Relaxed point defects in K3Na2AuP2 (P63/mmc)

Each is one defect in a periodic cell, named by the atoms that it adds and removes. Nearby atoms may have rearranged, and its site needn't be the most stable one. Unless it was free, the lattice is the bulk crystal's, which may come from another functional.

One interstitial K atom (Au18K55Na36P36, charge +1), relaxed in r2SCAN+rVV10:
145
Lattice="15.8125 0 0 7.9063 13.694 0 0 0 18.7981" pbc="T T T"
K 5.328 3.053 0.945
K 10.536 3.061 0.937
K 7.939 7.568 0.928
K 18.463 7.6 0.899
K 15.834 12.159 0.923
K 13.209 7.602 0.962
K 20.959 12.076 1.043
K 15.829 3.22 1.076
K 10.726 12.07 1.072
P 2.597 1.476 2.174
P 13.253 1.479 2.195
P 7.934 10.713 2.175
P 7.939 1.503 2.326
P 5.289 6.09 2.3
P 10.567 6.081 2.364
P 15.853 6.145 2.41
P 13.268 10.615 2.387
P 18.425 10.601 2.378
Na 5.262 0.012 2.738
Na 2.676 4.502 2.737
Na 5.335 9.138 2.703
Na 18.495 13.681 2.718
Na 13.211 4.541 2.778
Na 7.908 4.563 2.838
Na 10.54 9.139 2.764
Na 15.835 9.12 2.764
Na 7.921 13.687 3.146
Au 2.553 1.461 4.523
K 18.51 7.563 4.482
Au 7.912 10.752 4.528
Au 13.286 1.476 4.55
K 13.138 7.589 4.636
K 15.826 12.211 4.559
Au 7.903 1.566 4.686
K 10.618 2.988 4.746
Au 5.338 6.038 4.661
Au 10.503 6.05 4.727
Au 18.414 10.604 4.747
Au 15.82 6.142 4.777
K 7.916 7.688 4.802
Au 13.219 10.635 4.752
K 5.198 2.988 4.885
K 21.027 12.144 5.007
K 15.829 3.111 5.056
K 10.591 12.139 5.08
Na 7.909 4.559 6.63
Na 15.815 9.13 6.605
Na 10.477 0.005 6.715
Na 15.804 0.004 6.706
Na 13.146 4.611 6.742
Na 18.437 4.643 6.711
Na 10.571 9.089 6.743
Na 21.027 9.106 6.688
Na 13.22 13.66 6.713
P 2.614 1.516 6.935
P 7.902 10.669 6.935
P 13.189 1.521 6.952
P 5.269 6.074 7.033
P 7.886 1.534 7.06
P 10.527 6.084 7.096
P 15.787 6.057 7.144
P 13.136 10.659 7.123
P 18.464 10.678 7.113
K 5.273 3.052 8.447
K 10.509 3.05 8.438
K 7.886 7.58 8.431
K 18.42 7.625 8.432
K 13.184 7.618 8.486
K 15.799 12.151 8.45
K 21.07 12.167 8.533
K 15.803 3.046 8.558
K 10.533 12.173 8.562
K 2.626 1.528 10.233
K 7.904 10.647 10.239
K 7.89 1.545 10.338
K 13.167 1.521 10.251
K 5.278 6.073 10.311
K 13.179 10.642 10.348
K 18.412 10.643 10.344
K 10.512 6.07 10.363
K 15.794 6.109 10.369
P 5.223 3.034 11.674
P 10.551 3.015 11.671
P 7.879 7.64 11.656
P 18.432 7.612 11.699
P 15.791 12.163 11.725
P 13.176 7.625 11.761
P 21.088 12.172 11.835
P 15.796 3.021 11.868
P 10.517 12.18 11.86
Na 21.051 9.087 12.039
Na 5.306 0.028 12.079
Na 2.661 4.609 12.056
Na 13.11 4.593 12.091
Na 10.527 9.054 12.087
Na 18.39 13.692 12.057
Na 23.708 13.687 12.083
Na 7.903 4.564 12.184
Na 15.808 9.135 12.162
K 2.681 1.552 13.713
K 7.919 10.588 13.746
K 13.12 1.549 13.768
K 13.108 10.705 13.928
Au 5.303 3.067 14.044
Au 10.506 3.082 14.038
K 15.811 5.994 14
Au 7.926 7.556 14.022
K 18.522 10.692 14.01
Au 18.402 7.629 14.07
Au 13.242 7.656 14.131
Au 15.814 12.128 14.098
K 7.91 1.485 14.226
K 5.239 6.116 14.158
Au 21.185 12.217 14.239
Au 15.815 2.928 14.278
K 10.608 6.12 14.31
Au 10.462 12.23 14.272
Na 0.013 0 15.649
Na 2.635 4.553 16.033
Na 7.913 4.565 16.029
Na 5.301 9.147 16.023
Na 15.807 9.132 15.967
Na 10.575 -0.001 16.053
Na 13.233 4.555 16.097
Na 10.572 9.17 16.06
Na 13.165 13.681 16.053
P 5.353 3.069 16.408
P 10.512 3.088 16.407
P 7.944 7.542 16.39
P 18.467 7.606 16.433
P 13.189 7.595 16.493
P 15.836 12.184 16.459
P 15.837 2.972 16.629
P 10.503 12.211 16.62
P 21.16 12.199 16.593
K 2.818 1.616 17.723
K 13.046 1.601 17.742
K 7.932 10.47 17.724
K 5.3 6.084 17.834
K 18.441 10.631 17.848
K 7.931 1.526 17.863
K 10.557 6.087 17.896
K 15.842 6.122 17.869
K 13.232 10.633 17.85
K 0.048 0.001 18.795

One Au vacancy (Au17K54Na36P36, charge -1), relaxed in r2SCAN+rVV10:
143
Lattice="15.8125 0 0 7.9063 13.694 0 0 0 18.7981" pbc="T T T"
K 5.269 3.022 0.921
K 10.535 3.023 0.919
K 7.904 7.602 0.944
K 13.186 7.613 0.923
K 18.432 7.612 0.924
K 10.552 12.177 0.921
K 15.809 12.171 0.919
K 21.064 12.175 0.922
K 15.806 3.035 0.977
P 2.651 1.512 2.334
P 7.905 1.519 2.328
P 13.158 1.511 2.333
P 5.272 6.084 2.33
P 10.539 6.084 2.329
P 15.812 6.096 2.334
P 7.904 10.645 2.329
P 18.445 10.649 2.329
P 13.176 10.65 2.329
Na 5.27 -0.001 2.723
Na 10.539 -0.001 2.723
Na 15.812 0.002 2.696
Na 2.634 4.561 2.703
Na 7.906 4.556 2.725
Na 13.179 4.562 2.703
Na 10.547 9.131 2.731
Na 15.811 9.129 2.716
Na 21.076 9.13 2.732
Au 2.646 1.513 4.7
Au 7.903 1.516 4.699
Au 13.161 1.514 4.699
K 5.27 3.044 4.7
K 10.536 3.042 4.7
K 15.811 3.036 4.699
Au 5.268 6.088 4.7
Au 10.539 6.085 4.7
Au 15.809 6.085 4.7
K 7.905 7.599 4.699
K 13.18 7.601 4.7
K 18.438 7.6 4.701
Au 7.901 10.637 4.7
Au 13.161 10.644 4.7
Au 18.452 10.645 4.7
K 10.531 12.172 4.7
K 15.807 12.162 4.7
K 21.084 12.171 4.7
Na 0 0.002 6.703
Na 2.634 4.561 6.695
Na 7.907 4.556 6.675
Na 13.179 4.561 6.695
Na 10.548 9.13 6.668
Na 15.812 9.128 6.683
Na 21.076 9.13 6.668
Na 13.178 13.693 6.676
Na 18.446 13.692 6.676
P 2.652 1.511 7.066
P 7.906 1.519 7.071
P 13.159 1.511 7.064
P 5.272 6.084 7.07
P 10.54 6.084 7.07
P 15.812 6.096 7.066
P 7.905 10.645 7.07
P 13.177 10.65 7.071
P 18.446 10.649 7.071
K 15.807 3.036 8.422
K 5.271 3.022 8.479
K 10.536 3.022 8.479
K 7.905 7.602 8.455
K 13.187 7.611 8.477
K 18.433 7.611 8.477
K 10.554 12.175 8.477
K 15.81 12.17 8.481
K 21.066 12.174 8.477
K 5.283 6.086 10.335
K 10.529 6.087 10.336
K 7.905 10.634 10.337
K 2.62 1.526 10.354
K 7.906 1.475 10.382
K 13.188 1.523 10.355
K 15.812 6.065 10.354
K 13.213 10.672 10.381
K 18.41 10.672 10.38
P 15.808 3.037 11.682
P 5.264 3.053 11.736
P 10.543 3.054 11.734
P 7.905 7.601 11.728
P 13.167 7.591 11.734
P 18.454 7.589 11.735
P 10.524 12.161 11.736
P 15.812 12.165 11.742
P 21.094 12.158 11.736
Na 2.641 4.565 11.927
Na 13.168 4.566 11.922
Na 7.904 13.681 11.926
Na 7.904 4.57 12.127
Na 5.275 9.107 12.099
Na 10.533 9.112 12.103
Na 5.151 0.066 12.269
Na 10.657 0.065 12.267
Na 15.81 8.987 12.252
K 7.901 1.567 14.097
K 2.005 1.883 14.099
K 13.795 1.882 14.097
Au 5.101 2.915 14.099
Au 10.7 2.917 14.098
K 15.807 5.356 14.098
K 5.186 6.032 14.099
K 10.625 6.032 14.098
Au 13.366 7.515 14.099
Au 18.253 7.508 14.099
Au 7.904 7.591 14.098
K 13.117 10.613 14.101
K 18.511 10.604 14.101
K 7.907 10.733 14.098
Au 15.817 12.157 14.099
Au 10.561 12.382 14.098
Au 21.061 12.38 14.099
Na 5.15 0.067 15.929
Na 10.66 0.067 15.931
Na 15.809 8.983 15.939
Na 7.902 4.57 16.068
Na 5.274 9.108 16.098
Na 10.527 9.112 16.093
Na 2.639 4.566 16.269
Na 13.167 4.567 16.274
Na 7.903 13.681 16.27
P 15.806 3.038 16.515
P 5.262 3.053 16.463
P 10.542 3.055 16.461
P 7.902 7.601 16.469
P 13.164 7.593 16.463
P 18.452 7.591 16.463
P 10.521 12.162 16.462
P 15.812 12.167 16.455
P 21.093 12.158 16.462
K 2.618 1.527 17.842
K 7.905 1.475 17.815
K 13.188 1.524 17.842
K 15.811 6.064 17.843
K 13.212 10.672 17.816
K 18.408 10.672 17.818
K 5.281 6.086 17.863
K 10.527 6.087 17.86
K 7.904 10.634 17.861
